Relaxed crystal structures

Fe5AlSi4 (P21), relaxed in r2SCAN:
{"group": "P2_1", "cell": {"a": 10.021, "b": 4.483, "c": 10.029, "beta": 89.9}, "sites": [["Fe", "2a", 0.0371, 0.1215, 0.9349], ["Fe", "2a", 0.4296, 0.137, 0.7356], ["Fe", "2a", 0.8322, 0.1131, 0.5199], ["Fe", "2a", 0.2308, 0.1424, 0.3306], ["Fe", "2a", 0.6364, 0.1463, 0.1211], ["Fe", "2a", 0.2236, 0.8549, 0.0784], ["Fe", "2a", 0.6235, 0.8739, 0.8851], ["Fe", "2a", 0.0319, 0.8458, 0.6816], ["Fe", "2a", 0.4168, 0.8407, 0.4851], ["Fe", "2a", 0.8145, 0.8464, 0.2871], ["Si", "2a", 0.4588, 0.859, 0.0707], ["Si", "2a", 0.8592, 0.8408, 0.8631], ["Si", "2a", 0.2656, 0.8335, 0.6695], ["Si", "2a", 0.6468, 0.8295, 0.473], ["Al", "2a", 0.0572, 0.8301, 0.2691], ["Si", "2a", 0.2798, 0.1641, 0.9121], ["Si", "2a", 0.6813, 0.1552, 0.7045], ["Si", "2a", 0.0789, 0.1353, 0.5047], ["Al", "2a", 0.4784, 0.1455, 0.3088], ["Si", "2a", 0.8821, 0.1375, 0.1115]]}

MnFe3Al4 (P4/mmm), relaxed in r2SCAN:
{"group": "P4/mmm", "cell": {"a": 3.757, "c": 7.406}, "sites": [["Mn", "1a", 0, 0, 0], ["Fe", "1c", 0.5, 0.5, 0], ["Fe", "1b", 0, 0, 0.5], ["Fe", "1d", 0.5, 0.5, 0.5], ["Al", "4i", 0, 0.5, 0.2515]]}
